Relaxed point defects in MgSe (P63/mmc)

Each is one defect in a periodic cell, named by the atoms that it adds and removes. Nearby atoms may have rearranged, and its site needn't be the most stable one. Unless it was free, the lattice is the bulk crystal's, which may come from another functional.

Mg in place of one Se atom (Mg25Se23, charge -3, atomic moments summing to 0.3 μB), relaxed in r2SCAN:
48
Lattice="7.6937 0 -6.4147 -3.8468 6.6629 -6.4147 3.8468 6.6629 6.4147" pbc="T T T"
Mg 3.918 6.685 -9.648
Mg 5.67 9.94 -9.587
Se 3.868 4.45 -8.021
Se 1.865 7.739 -7.907
Se 5.845 7.74 -7.884
Mg 5.838 3.373 -6.398
Mg 7.704 6.635 -6.385
Mg -3.767 6.689 -6.392
Mg -0.015 6.659 -6.408
Mg 3.838 6.701 -6.405
Mg 1.911 9.976 -6.405
Mg 5.753 9.995 -6.381
Se 3.785 2.231 -4.851
Se -1.824 5.432 -4.858
Mg 7.645 2.185 -4.811
Se 1.964 5.544 -4.819
Se 5.718 5.688 -4.771
Se 0.029 8.879 -4.784
Se 3.827 8.915 -4.775
Se 7.708 8.918 -4.809
Se 5.746 12.147 -4.774
Mg 3.899 0.012 -3.233
Mg 1.922 3.312 -3.246
Mg 5.84 3.385 -3.231
Mg 7.684 6.646 -3.22
Mg -0.017 6.682 -3.243
Mg 3.833 6.684 -3.212
Mg 1.902 10 -3.214
Mg 5.772 9.993 -3.208
Se 1.99 1.051 -1.75
Se 0.013 4.517 -1.745
Se 9.559 7.734 -1.722
Se 3.835 4.414 -1.605
Se 1.93 7.775 -1.608
Se 5.746 7.778 -1.605
Se -0.029 11.101 -1.607
Se 3.844 11.075 -1.607
Se 7.676 4.528 -1.46
Mg 1.824 3.275 -0.039
Mg 3.844 6.638 0.001
Mg 7.733 6.698 0.023
Mg 1.94 9.967 -0.002
Mg 5.775 9.993 -0.003
Se 5.745 5.536 1.601
Se 1.938 5.581 1.57
Se 3.868 8.847 1.562
Mg 3.829 6.658 3.194
Mg 1.954 9.962 3.191

Se in place of one Mg atom (Mg47Se49, charge +2), relaxed in r2SCAN:
96
Lattice="0 0 12.8294 11.5405 6.6629 0 0 13.3259 0" pbc="T T T"
Se 0 0 0
Mg 5.77 3.33 0.001
Mg 1.953 3.383 0
Mg -0.001 6.662 0.001
Mg 3.846 6.661 0.001
Mg 7.634 6.66 0.003
Mg 1.954 9.943 0.001
Mg 5.77 9.993 0.001
Mg 9.586 10.045 0.002
Mg 3.906 13.326 0
Mg 7.694 13.326 0.001
Mg 9.587 16.604 0.003
Se 1.9 12.228 1.549
Se -0.001 2.194 1.55
Se 3.853 2.224 1.601
Se 1.921 5.544 1.613
Se 5.775 5.555 1.61
Se 3.839 8.889 1.61
Se 7.683 8.888 1.604
Se 5.762 12.218 1.612
Se 9.618 12.205 1.612
Se 7.697 15.549 1.61
Se 11.539 15.536 1.602
Se 9.64 18.89 1.56
Mg 1.999 3.344 3.239
Mg 5.784 3.339 3.215
Mg 0 6.645 3.216
Mg 3.847 6.662 3.221
Mg 7.643 6.72 3.238
Mg 1.897 9.92 3.238
Mg 5.755 10.003 3.216
Mg 9.539 10.007 3.24
Mg 7.694 13.326 3.221
Mg 3.896 13.384 3.239
Mg 9.642 16.583 3.238
Mg -0.001 -0.002 3.289
Se 1.93 1.113 4.808
Se 0 4.406 4.772
Se 3.864 4.442 4.829
Se 7.722 4.457 4.769
Se 1.916 7.756 4.827
Se 5.76 7.787 4.827
Se 9.611 7.777 4.807
Se 0.001 11.096 4.807
Se 3.817 11.121 4.772
Se 7.676 11.106 4.828
Se 5.78 14.45 4.828
Se 9.625 14.419 4.827
Mg 0 -0.001 6.415
Mg 1.924 3.332 6.416
Mg 5.77 3.33 6.416
Mg 0 6.662 6.416
Mg 3.846 6.662 6.416
Mg 7.692 6.662 6.415
Mg 1.924 9.993 6.415
Mg 5.77 9.993 6.416
Mg 9.615 9.994 6.416
Mg 3.848 13.325 6.416
Mg 7.694 13.325 6.416
Mg 9.616 16.654 6.415
Se 5.76 5.536 8.003
Se 9.61 5.547 8.023
Se 1.914 5.568 8.005
Se 3.865 8.881 8.004
Se 11.539 8.891 8.025
Se 1.929 12.21 8.024
Se 5.78 12.199 8.005
Se 9.624 12.23 8.004
Se 7.675 15.545 8.003
Se 3.818 2.204 8.063
Se -0.001 8.918 8.06
Se 7.723 8.865 8.06
Mg 0 -0.001 9.539
Mg 5.755 3.322 9.617
Mg 1.898 3.405 9.594
Mg 7.644 6.602 9.592
Mg -0.001 6.68 9.616
Mg 3.846 6.661 9.611
Mg 2.001 9.979 9.592
Mg 5.785 9.984 9.616
Mg 9.643 10.067 9.593
Mg 3.898 13.266 9.593
Mg 7.693 13.325 9.611
Mg 9.541 16.642 9.593
Se 3.842 4.438 11.222
Se 7.687 4.437 11.23
Se 0 4.451 11.229
Se 1.922 7.782 11.22
Se 5.778 7.768 11.22
Se 3.856 11.099 11.228
Se 7.702 11.098 11.222
Se 5.764 14.432 11.221
Se 9.618 14.443 11.219
Se 1.898 1.095 11.274
Se 9.641 7.758 11.284
Se 0 11.131 11.282

One Mg vacancy (Mg47Se48, charge -2), relaxed in r2SCAN:
95
Lattice="0 0 12.8294 11.5405 6.6629 0 0 13.3259 0" pbc="T T T"
Mg 1.878 3.253 0.001
Mg 5.77 3.331 0
Mg 0 6.663 0.001
Mg 3.847 6.663 0
Mg 7.784 6.663 0.001
Mg 9.663 9.916 0
Mg 5.77 9.994 0.001
Mg 1.878 10.072 0.001
Mg 3.756 13.325 0
Mg 7.693 13.326 0.001
Mg 9.662 16.736 0
Se 3.845 2.22 1.612
Se 1.924 5.559 1.599
Se 5.764 5.551 1.599
Se 0 8.885 1.612
Se 3.852 8.878 1.599
Se 7.694 8.884 1.612
Se 5.776 12.213 1.599
Se 9.615 12.222 1.599
Se 7.689 15.543 1.599
Se 9.559 5.52 1.654
Se 11.539 8.95 1.655
Se 1.98 12.181 1.655
Mg 0.001 0 2.952
Mg 1.885 3.333 3.203
Mg 5.764 3.327 3.2
Mg 7.712 6.629 3.203
Mg 0 6.671 3.2
Mg 3.847 6.663 3.196
Mg 1.944 10.027 3.203
Mg 5.778 9.99 3.2
Mg 9.656 9.997 3.202
Mg 3.829 13.291 3.202
Mg 7.694 13.326 3.196
Mg 9.597 16.69 3.202
Se 1.918 1.107 4.808
Se 3.838 4.445 4.805
Se 7.667 4.426 4.847
Se 0 4.474 4.847
Se 1.931 7.78 4.805
Se 5.773 7.764 4.805
Se 9.624 7.77 4.809
Se 0.001 11.112 4.809
Se 3.875 11.089 4.847
Se 7.703 11.108 4.805
Se 5.769 14.427 4.805
Se 9.611 14.443 4.805
Mg 0 0 6.415
Mg 1.912 3.313 6.415
Mg 5.77 3.331 6.415
Mg 0 6.663 6.415
Mg 3.847 6.663 6.415
Mg 7.715 6.663 6.415
Mg 1.913 10.012 6.415
Mg 5.77 9.994 6.415
Mg 9.628 9.976 6.415
Mg 3.826 13.325 6.415
Mg 7.694 13.326 6.415
Mg 9.628 16.676 6.415
Se -0.001 2.214 8.022
Se 3.873 2.236 7.983
Se 1.93 5.546 8.026
Se 5.771 5.562 8.025
Se 9.623 5.556 8.023
Se -0.001 8.852 7.983
Se 3.837 8.88 8.025
Se 7.665 8.9 7.983
Se 1.916 12.218 8.021
Se 5.767 12.224 8.026
Se 9.609 12.209 8.025
Se 7.702 15.544 8.025
Mg 1.944 3.298 9.628
Mg 5.777 3.335 9.63
Mg 0 6.654 9.631
Mg 3.847 6.663 9.635
Mg 7.711 6.698 9.628
Mg 1.885 9.992 9.628
Mg 5.762 9.998 9.631
Mg 9.596 9.962 9.627
Mg 7.693 13.326 9.634
Mg 3.828 13.359 9.627
Mg 9.656 16.656 9.628
Mg -0.001 -0.001 9.878
Se 1.981 1.143 11.176
Se 0 4.441 11.219
Se 3.852 4.445 11.231
Se 7.695 4.443 11.218
Se 1.925 7.766 11.231
Se 5.765 7.776 11.231
Se 9.56 7.807 11.176
Se 0.001 11.038 11.176
Se 3.846 11.105 11.219
Se 7.689 11.11 11.231
Se 5.777 14.438 11.231
Se 9.616 14.43 11.231
